Relaxed structures: C2/m Al2O3(100) on Fd-3m Ge(110)

4 cells of Al2O3(100) on 3 of Ge(110), with [001] along [001]; the film is strained by +3.4% and +0.9% in the plane and −1.9% along its normal. The learned potential PET-MAD placed the film on the substrate, for up to three pairs of terminations. DFT then relaxed up to 6 Å on each side of the interface, with the rest of the substrate held and the rest of the film rigid, and the same atoms of each slab alone.

The interface (64 Al, 66 Ge, 6 H and 96 O atoms), relaxed in r2SCAN+rVV10:
232
Lattice="0 5.658 0 -12.0024 0 0 0 0 60.48" pbc="T T F"
H -11.991 1.942 7.784
H -7.991 1.942 7.784
H -3.99 1.942 7.784
H -10.001 5.136 7.78
H -6 5.136 7.78
H -1.999 5.136 7.78
Ge -11.999 2.852 9.026
Ge -7.998 2.852 9.026
Ge -3.997 2.852 9.026
Ge -9.998 4.229 9.025
Ge -5.997 4.229 9.025
Ge -1.997 4.229 9.025
Ge -9.998 0.001 10.997
Ge -5.998 0.001 10.997
Ge -1.997 0.001 10.997
Ge -11.998 1.418 10.997
Ge -7.998 1.418 10.997
Ge -3.997 1.418 10.997
Ge -12.001 2.829 12.999
Ge -8 2.829 12.999
Ge -3.999 2.829 12.999
Ge -9.999 4.246 12.999
Ge -5.999 4.246 12.999
Ge -1.998 4.246 12.999
Ge -10.002 0 15
Ge -6.001 0 15
Ge -2 0 15
Ge -8.002 1.415 15
Ge -4.001 1.415 15
Ge 0 1.415 15
Ge -8.002 2.829 17
Ge -4.001 2.829 17
Ge 0 2.829 17
Ge -10.002 4.244 17
Ge -6.001 4.244 17
Ge -2 4.244 17
Ge -10.002 0 19.001
Ge -6.001 0 19.001
Ge -2 0 19.001
Ge -8.002 1.415 19.001
Ge -4.001 1.415 19.001
Ge 0 1.415 19.001
Ge -8.002 2.829 21.001
Ge -4.001 2.829 21.001
Ge 0 2.829 21.001
Ge -10.002 4.244 21.001
Ge -6.001 4.244 21.001
Ge -2 4.244 21.001
Ge -10.002 0 23.002
Ge -6.001 0 23.002
Ge -2 0 23.002
Ge -8.002 1.415 23.002
Ge -4.001 1.415 23.002
Ge 0 1.415 23.002
Ge -8.002 2.813 25.018
Ge -4.001 2.808 25.014
Ge 0 2.813 25.019
Ge -10.002 4.234 24.998
Ge -6.003 4.229 25
Ge -1.999 4.229 25
Ge -10.003 0.031 27.005
Ge -4.002 1.405 27.027
Ge -6.018 5.655 27.028
Ge -1.984 5.655 27.028
Ge -8.003 1.453 27.062
Ge 0 1.454 27.063
Ge -6.007 3.802 28.604
Ge -1.996 3.802 28.604
Ge -10.002 3.857 28.577
Ge -4.001 2.529 29.277
Ge -11.967 2.599 29.331
Ge -8.038 2.597 29.331
O -10.004 0.706 32.081
O -6.976 0.71 32.113
O -1.03 0.71 32.113
O -10.004 3.175 32.116
O -4.003 0.714 32.153
O -6.966 3.174 32.151
O -4.003 3.169 32.191
O -1.04 3.174 32.151
Al -11.512 1.928 32.287
Al -8.496 1.928 32.287
Al -5.496 1.928 32.376
Al -2.51 1.928 32.376
Al -10.004 4.777 32.918
Al -6.996 4.78 32.943
Al -1.01 4.78 32.943
Al -4.003 4.779 32.968
O -11.503 4.798 33.888
O -8.506 4.798 33.888
O -5.506 4.8 33.919
O -2.5 4.8 33.919
O -11.506 1.913 34.121
O -8.503 1.913 34.121
O -5.503 1.913 34.182
O -2.504 1.913 34.181
Al -10.004 1.95 35.045
Al -7.018 1.951 35.075
Al -4.003 1.952 35.103
Al -0.988 1.951 35.074
O -10.004 3.529 35.814
O -7.013 3.532 35.83
O -4.003 3.535 35.845
O -0.993 3.532 35.83
Al -11.501 4.69 35.763
Al -8.508 4.69 35.763
Al -5.507 4.686 35.777
Al -2.499 4.686 35.777
O -10.004 0.395 35.94
O -0.994 0.391 35.95
O -7.012 0.391 35.95
O -4.003 0.387 35.959
O -11.504 4.859 37.681
O -8.504 4.859 37.681
O -5.503 4.859 37.681
O -2.503 4.859 37.681
Al -10.005 0.568 37.845
Al -7.004 0.568 37.845
Al -4.004 0.568 37.845
Al -1.003 0.568 37.845
O -11.505 1.734 37.813
O -8.504 1.734 37.813
O -5.504 1.734 37.813
O -2.503 1.734 37.813
Al -11.504 3.311 38.594
Al -8.504 3.311 38.594
Al -5.503 3.311 38.594
Al -2.503 3.311 38.594
O -10.004 3.365 39.531
O -7.003 3.365 39.531
O -4.003 3.365 39.531
O -1.002 3.365 39.531
O -10.005 0.443 39.692
O -7.005 0.443 39.692
O -4.004 0.443 39.692
O -1.003 0.443 39.692
Al -11.506 0.497 40.629
Al -8.505 0.497 40.629
Al -5.505 0.497 40.629
Al -2.504 0.497 40.629
O -11.506 2.074 41.41
O -8.505 2.074 41.41
O -5.505 2.074 41.41
O -2.504 2.074 41.41
Al -10.006 3.241 41.379
Al -7.005 3.241 41.379
Al -4.005 3.241 41.379
Al -1.004 3.241 41.379
O -11.506 4.608 41.542
O -8.505 4.608 41.542
O -5.505 4.608 41.542
O -2.504 4.608 41.542
O -10.004 3.421 43.274
O -7.004 3.421 43.274
O -4.003 3.421 43.274
O -1.002 3.421 43.274
O -10.005 0.297 43.406
O -7.004 0.297 43.406
O -4.003 0.297 43.406
O -1.003 0.297 43.406
Al -11.505 4.789 43.438
Al -8.504 4.789 43.438
Al -5.504 4.789 43.438
Al -2.503 4.789 43.438
Al -10.004 1.874 44.188
Al -7.004 1.874 44.188
Al -4.003 1.874 44.188
Al -1.002 1.874 44.188
O -11.504 1.927 45.124
O -8.504 1.927 45.124
O -5.503 1.927 45.124
O -2.502 1.927 45.124
O -11.506 4.664 45.285
O -8.505 4.664 45.285
O -5.505 4.664 45.285
O -2.504 4.664 45.285
Al -10.005 4.718 46.222
Al -7.005 4.718 46.222
Al -4.004 4.718 46.222
Al -1.004 4.718 46.222
O -10.006 0.637 47.003
O -7.005 0.637 47.003
O -4.004 0.637 47.003
O -1.004 0.637 47.003
Al -11.506 1.803 46.971
Al -8.505 1.803 46.971
Al -5.505 1.803 46.971
Al -2.504 1.803 46.971
O -10.006 3.17 47.135
O -7.005 3.17 47.135
O -4.005 3.17 47.135
O -1.004 3.17 47.135
O -11.506 1.977 48.86
O -8.506 1.977 48.86
O -5.505 1.977 48.86
O -2.505 1.977 48.86
O -11.507 4.488 48.973
O -8.506 4.488 48.973
O -5.506 4.488 48.973
O -2.505 4.488 48.973
Al -10.007 3.335 49.054
Al -7.006 3.335 49.054
Al -4.005 3.335 49.054
Al -1.005 3.335 49.054
Al -11.506 0.413 49.722
Al -8.506 0.413 49.722
Al -5.505 0.413 49.722
Al -2.504 0.413 49.722
O -10.006 0.45 50.64
O -7.005 0.45 50.64
O -4.005 0.45 50.64
O -1.004 0.45 50.64
O -10.007 3.229 50.925
O -7.006 3.229 50.925
O -4.005 3.229 50.925
O -1.005 3.229 50.925
Al -11.507 3.245 51.895
Al -8.506 3.245 51.895
Al -5.506 3.245 51.895
Al -2.505 3.245 51.895
Al -10.006 0.426 52.451
Al -7.006 0.426 52.451
Al -4.005 0.426 52.451
Al -1.005 0.426 52.451
O -11.507 1.638 52.699
O -8.506 1.638 52.699
O -5.506 1.638 52.699
O -2.505 1.638 52.699
O -11.508 4.862 52.677
O -8.507 4.862 52.677
O -5.507 4.862 52.677
O -2.506 4.862 52.677

The strained slab of C2/m Al2O3(100) alone (64 Al and 96 O atoms), relaxed in r2SCAN+rVV10:
160
Lattice="0 5.658 0 -12.0024 0 0 0 0 33.6" pbc="T T F"
O -10.004 0.71 6.51
O -7.004 0.711 6.51
O -4.003 0.711 6.511
O -1.002 0.711 6.51
O -10.004 3.152 6.534
O -7.004 3.151 6.534
O -4.003 3.151 6.534
O -1.002 3.151 6.534
Al -11.504 1.927 6.755
Al -8.504 1.926 6.755
Al -5.503 1.926 6.755
Al -2.502 1.926 6.755
Al -10.004 4.765 7.316
Al -7.004 4.765 7.316
Al -4.003 4.765 7.316
Al -1.002 4.765 7.315
O -11.505 4.784 8.286
O -8.504 4.784 8.286
O -5.503 4.784 8.286
O -2.502 4.784 8.286
O -11.505 1.904 8.563
O -8.504 1.904 8.563
O -5.503 1.904 8.563
O -2.503 1.904 8.563
Al -10.004 1.942 9.483
Al -7.004 1.942 9.483
Al -4.003 1.942 9.483
Al -1.002 1.942 9.483
O -10.004 3.525 10.227
O -7.004 3.525 10.226
O -4.003 3.525 10.227
O -1.002 3.525 10.226
Al -11.504 4.678 10.158
Al -8.504 4.678 10.158
Al -5.503 4.678 10.158
Al -2.503 4.678 10.158
O -10.004 0.377 10.344
O -7.004 0.377 10.344
O -4.003 0.377 10.344
O -1.003 0.377 10.343
O -11.505 4.845 12.074
O -8.504 4.845 12.074
O -5.503 4.845 12.074
O -2.503 4.845 12.074
Al -10.005 0.554 12.238
Al -7.004 0.554 12.238
Al -4.004 0.554 12.238
Al -1.003 0.554 12.238
O -11.505 1.72 12.205
O -8.504 1.72 12.205
O -5.504 1.72 12.205
O -2.503 1.72 12.205
Al -11.505 3.297 12.987
Al -8.504 3.297 12.987
Al -5.503 3.297 12.987
Al -2.503 3.297 12.987
O -10.004 3.351 13.924
O -7.004 3.351 13.924
O -4.003 3.351 13.924
O -1.002 3.351 13.924
O -10.006 0.429 14.085
O -7.005 0.429 14.085
O -4.004 0.429 14.085
O -1.004 0.429 14.085
Al -11.506 0.483 15.021
Al -8.505 0.483 15.021
Al -5.505 0.483 15.021
Al -2.504 0.483 15.021
O -11.506 2.061 15.803
O -8.506 2.061 15.803
O -5.505 2.061 15.803
O -2.504 2.061 15.803
Al -10.006 3.227 15.771
Al -7.005 3.227 15.771
Al -4.005 3.227 15.771
Al -1.004 3.227 15.771
O -11.506 4.594 15.935
O -8.506 4.594 15.935
O -5.505 4.594 15.935
O -2.504 4.594 15.935
O -10.004 3.407 17.667
O -7.004 3.407 17.667
O -4.003 3.407 17.667
O -1.002 3.407 17.667
O -10.005 0.283 17.798
O -7.004 0.283 17.798
O -4.004 0.283 17.798
O -1.003 0.283 17.798
Al -11.505 4.775 17.831
Al -8.505 4.775 17.831
Al -5.504 4.775 17.831
Al -2.503 4.775 17.831
Al -10.004 1.86 18.58
Al -7.004 1.86 18.58
Al -4.003 1.86 18.58
Al -1.003 1.86 18.58
O -11.505 1.914 19.517
O -8.504 1.914 19.517
O -5.503 1.914 19.517
O -2.503 1.914 19.517
O -11.506 4.65 19.678
O -8.505 4.65 19.678
O -5.505 4.65 19.678
O -2.504 4.65 19.678
Al -10.006 4.704 20.614
Al -7.005 4.704 20.614
Al -4.004 4.704 20.614
Al -1.004 4.704 20.614
O -10.006 0.623 21.396
O -7.005 0.623 21.396
O -4.005 0.623 21.396
O -1.004 0.623 21.396
Al -11.506 1.789 21.364
Al -8.506 1.789 21.364
Al -5.505 1.789 21.364
Al -2.504 1.789 21.364
O -10.006 3.156 21.528
O -7.005 3.156 21.528
O -4.005 3.156 21.528
O -1.004 3.156 21.528
O -11.507 1.963 23.253
O -8.506 1.963 23.253
O -5.505 1.963 23.253
O -2.505 1.963 23.253
Al -10.007 3.321 23.446
Al -7.006 3.321 23.446
Al -4.006 3.321 23.446
Al -1.005 3.321 23.446
O -11.507 4.474 23.365
O -8.506 4.474 23.365
O -5.506 4.474 23.365
O -2.505 4.474 23.365
Al -11.506 0.4 24.114
Al -8.506 0.4 24.114
Al -5.505 0.4 24.114
Al -2.505 0.4 24.114
O -10.006 0.436 25.033
O -7.005 0.436 25.033
O -4.005 0.436 25.033
O -1.004 0.436 25.033
O -10.007 3.215 25.317
O -7.006 3.215 25.317
O -4.006 3.215 25.317
O -1.005 3.215 25.317
Al -11.507 3.231 26.288
Al -8.506 3.231 26.288
Al -5.506 3.231 26.288
Al -2.505 3.231 26.288
Al -10.007 0.413 26.843
Al -7.006 0.413 26.843
Al -4.005 0.413 26.843
Al -1.005 0.413 26.843
O -11.507 1.625 27.091
O -8.507 1.625 27.091
O -5.506 1.625 27.091
O -2.506 1.625 27.091
O -11.508 4.848 27.069
O -8.508 4.848 27.069
O -5.507 4.848 27.069
O -2.506 4.848 27.069
